Relaxed surfaces of Zr7Co4As8 (F-43m)

Miller indices refer to the conventional cell with roughly a = 11.2 Å. A slab's termination, or an adsorbate's site, needn't be the most stable one. Unless it was free, the lattice is the bulk crystal's, which may come from another functional.

A (100) slab (16 As, 8 Co and 14 Zr atoms), relaxed in r2SCAN with the first 17 atoms held:
38
Lattice="8.0405 0 0 0 8.0405 0 0 0 26.371" pbc="T T F"
As 0 0 11.78
As 4.02 0 11.799
Zr 2.099 1.921 11.799
Zr 5.942 1.921 11.799
As 0 4.02 11.799
As 4.02 4.02 11.818
Zr 2.099 6.119 11.799
Zr 5.942 6.119 11.799
Co 1.961 4.02 13.185
Co 6.08 4.02 13.185
Zr 4.02 0 14.516
As 2.024 2.024 14.642
As 6.017 2.024 14.642
Zr 4.02 4.02 14.642
As 2.024 6.017 14.642
As 6.017 6.017 14.642
Zr 0 4.02 14.767
Co 2.186 0 7.8
Zr 7.945 0 8.928
As 1.968 2.012 8.941
Zr 7.963 4.02 8.928
As 1.968 6.029 8.941
As 6.042 1.99 8.975
As 6.042 6.05 8.975
Zr 4.119 0 9.182
Co 0.006 2.048 10.443
Co 0.006 5.992 10.443
Co 4.01 1.965 16.086
Co 4.01 6.075 16.086
Zr 1.89 1.985 17.345
Zr 6.202 2.033 17.336
Zr 6.202 6.008 17.336
Zr 1.89 6.055 17.345
As 3.989 0 17.53
As 4.052 4.02 17.526
As 0.058 4.02 17.588
As 0.073 0 17.793
Co 5.972 0 18.679

A (310) slab (48 As, 24 Co and 42 Zr atoms), relaxed in r2SCAN:
114
Lattice="11.371 0 0 0 17.9791 0 0 0 26.0255" pbc="T T F"
As 5.428 4.53 7.616
As 0.015 13.597 7.644
Zr 2.8 4.6 7.832
Co 9.792 17.817 7.763
Zr 2.537 13.674 7.866
As 0.056 1.277 8.063
Zr 5.728 7.179 8.447
As 8.354 16.086 8.44
As 2.858 16.273 8.366
As 2.843 7.189 8.544
Co 1.478 11.593 8.546
As 8.409 7.317 8.561
Zr 0.023 16.195 8.694
Co 1.495 2.677 8.785
Zr 5.614 16.278 8.753
Co 9.866 14.42 9.329
As 5.776 0.926 9.396
As 5.631 9.8 9.372
As 0.018 9.878 9.437
Zr 8.429 9.911 9.4
Zr 2.944 0.808 9.49
Zr 2.895 9.715 9.532
Zr 8.634 0.859 9.552
Co 4.212 5.411 9.557
As 8.665 3.541 10.14
Zr 5.928 3.644 10.171
As 8.485 12.539 10.296
As 2.814 12.557 10.272
Zr 11.304 12.559 10.251
Co 7.107 17.042 10.337
As 2.926 3.612 10.421
Co 7.072 8.15 10.448
Zr 11.351 3.615 10.464
Zr 8.57 6.153 11.007
Zr 2.835 15.368 11.03
Co 4.343 1.865 11.18
As 0.044 6.28 11.228
As 5.73 6.322 11.16
As 11.323 15.231 11.203
Zr 2.871 6.445 11.318
Co 9.884 10.713 11.263
Zr 8.524 15.14 11.292
As 5.658 15.281 11.271
As 2.886 0.04 12.148
Zr 5.709 0.015 12.134
Zr 0.12 8.991 12.065
As 2.832 9.031 12.114
Zr 5.54 9.025 12.148
As 8.505 8.956 12.146
Co 1.464 13.544 12.064
As 8.586 17.923 12.099
Co 1.54 4.463 12.151
Zr 8.634 2.749 12.829
As 0.01 11.704 12.948
As 5.804 2.73 12.956
Co 9.901 7.185 12.972
Zr 2.836 11.589 12.974
As 0.119 2.664 13.07
As 5.695 11.669 13.078
Zr 8.521 11.784 13.052
Co 4.215 16.188 13.054
Zr 2.949 2.644 13.196
Co 7.226 0.93 13.875
Zr 0.023 5.379 13.892
As 2.901 5.45 13.927
As 8.571 5.353 13.877
As 8.517 14.342 13.911
Zr 11.225 14.348 13.877
As 2.82 14.417 13.879
Co 7.149 9.829 13.961
Zr 5.805 14.382 13.961
Zr 2.838 8.233 14.733
Zr 8.557 16.928 14.708
Co 10.029 3.529 14.845
As 5.637 8.142 14.822
As 11.344 8.092 14.755
Co 4.199 12.659 14.763
As 5.73 17.093 14.798
As 0.045 17.051 14.865
Zr 8.52 8.005 14.996
Zr 2.885 17.22 15.019
Zr 5.665 1.779 15.562
As 8.612 1.782 15.604
Co 1.386 15.223 15.577
Co 1.421 6.331 15.689
As 2.799 10.833 15.729
Zr 5.619 10.814 15.774
As 8.5 10.816 15.753
Zr 0.243 1.749 15.855
As 2.979 1.852 15.885
Zr 2.948 4.535 16.474
Zr 8.629 4.586 16.536
Zr 8.581 13.658 16.494
Co 9.898 17.962 16.468
As 0.09 4.467 16.629
Zr 2.743 13.462 16.625
As 5.703 13.495 16.589
Co 4.18 8.953 16.697
As 11.316 13.573 16.653
Co 7.18 2.717 17.241
Zr 11.3 7.095 17.272
Zr 5.708 7.178 17.332
Co 7.164 11.78 17.479
As 2.724 16.056 17.464
As 8.528 16.184 17.481
As 2.669 7.287 17.585
Zr 0.043 16.194 17.578
As 8.543 7.099 17.659
As 5.742 4.117 17.963
Zr 8.485 0.793 18.194
Zr 8.222 9.699 18.16
Co 4.107 5.556 18.263
As 11.113 0.864 18.41
As 5.701 9.775 18.381

A (100) slab (16 As, 8 Co and 14 Zr atoms), relaxed in r2SCAN with the first 19 atoms held:
38
Lattice="8.0405 0 0 0 8.0405 0 0 0 25.0401" pbc="T T F"
As 0 0 10.449
As 4.02 0 10.468
Zr 2.099 1.921 10.468
Zr 5.942 1.921 10.468
As 0 4.02 10.468
As 4.02 4.02 10.487
Zr 2.099 6.119 10.468
Zr 5.942 6.119 10.468
Co 1.961 4.02 11.855
Co 6.08 4.02 11.855
Zr 4.02 0 13.185
As 2.024 2.024 13.311
As 6.017 2.024 13.311
Zr 4.02 4.02 13.311
As 2.024 6.017 13.311
As 6.017 6.017 13.311
Zr 0 4.02 13.436
Co 4.02 1.961 14.767
Co 4.02 6.08 14.767
Zr 0 0 7.559
As 1.984 1.95 7.648
As 6.057 1.95 7.648
Zr 0 4.02 7.615
As 1.984 6.09 7.648
As 6.057 6.09 7.648
Zr 4.02 0 7.872
Co 0 2.044 9.117
Co 0 5.996 9.117
Zr 1.872 2.043 16.046
Zr 6.168 2.043 16.046
Zr 1.872 5.997 16.046
Zr 6.168 5.997 16.046
As 4.02 0 16.176
As 4.02 4.02 16.198
As 0 4.02 16.27
As 0 0 16.639
Co 2.15 0 17.452
Co 5.89 0 17.452

A (311) slab (24 As, 12 Co and 21 Zr atoms), relaxed in r2SCAN with the first 24 atoms held:
57
Lattice="8.0405 0 0 -4.0202 13.3336 0 0 0 25.6977" pbc="T T F"
Co 0 7.213 10.928
As 0 4.849 11.347
As -1.997 11.503 11.341
As 1.997 11.503 11.341
As 4.02 4.84 11.364
Zr 4.02 0.053 12.09
Zr 2.099 6.747 12.241
Zr 5.942 6.747 12.241
Co 1.961 4.257 12.601
Co 6.08 4.257 12.601
Co 0 10.939 12.685
As 0 8.493 13.043
As 2.024 1.83 13.067
As 6.017 1.83 13.067
As 4.02 8.485 13.061
Zr 4.02 3.636 13.918
Zr -2.099 10.223 13.88
Zr 2.099 10.223 13.88
Zr 0 3.583 14.031
Co 4.02 1.153 14.357
As 2.024 5.442 14.769
As 6.017 5.442 14.769
As 0 12.121 14.775
As 4.02 12.113 14.792
Co 4.02 13.131 7.556
As 0 11.072 8.047
As 4.02 10.95 8.062
Zr 0 6.177 8.871
Zr -1.933 12.807 8.968
Zr 1.933 12.807 8.968
As 0 1.505 9.068
Co -2.057 10.317 9.135
Co 2.057 10.317 9.135
Co 0 3.73 9.341
As 4.02 1.302 9.54
As -2.001 7.866 9.589
As 2.001 7.866 9.589
Zr 2.1 2.92 10.519
Zr 5.941 2.92 10.519
Zr 0 9.678 10.452
Zr 4.02 9.569 10.552
Zr 4.02 7.536 15.632
Zr 1.884 0.677 15.758
Zr 6.157 0.677 15.758
Co -1.988 11.508 15.931
Co 1.988 11.508 15.931
Co 4.02 5.029 16.093
As 4.02 2.419 16.476
As -2.066 9.142 16.535
As 2.066 9.142 16.535
As 0 2.465 16.658
Zr 2.031 4.128 17.014
Zr 6.009 4.128 17.014
Zr 0 10.841 17.349
Zr 4.02 10.968 17.439
As -1.964 12.622 18.093
As 1.964 12.622 18.093

A (111) slab (16 As, 8 Co and 14 Zr atoms), relaxed in r2SCAN with the first 19 atoms held:
38
Lattice="8.0405 0 0 -4.0202 6.9633 0 0 0 26.4164" pbc="T T F"
As 0 0 10.783
As 4.02 0.016 10.771
As 2.024 3.474 10.771
As 6.017 3.474 10.771
Co 4.02 2.321 11.664
Zr 1.921 1.109 12.351
Zr 6.119 1.109 12.351
Zr 4.02 4.745 12.351
As 0 2.305 14.076
As 4.02 2.321 14.065
As -2.024 5.811 14.076
As 2.024 5.811 14.076
Co 2.059 1.189 14.866
Co 5.981 1.189 14.866
Co 4.02 4.585 14.866
Zr 0 0 15.706
Zr -1.921 3.533 15.779
Zr 1.921 3.533 15.779
Zr 0 6.861 15.779
As 2.034 1.174 7.667
As 6.007 1.174 7.667
As 4.02 4.615 7.667
As 0 4.642 7.787
Co -1.984 3.497 8.273
Co 1.984 3.497 8.273
Co 0 6.933 8.273
Zr 4.02 2.321 9.131
Zr 0 2.162 9.226
Zr -2.148 5.882 9.226
Zr 2.148 5.882 9.226
As 2.007 1.159 17.344
As 6.033 1.159 17.344
As 0 4.642 17.32
As 4.02 4.646 17.344
Co 0 0 18.306
Zr 0 2.379 18.684
Zr -1.96 5.774 18.684
Zr 1.96 5.774 18.684
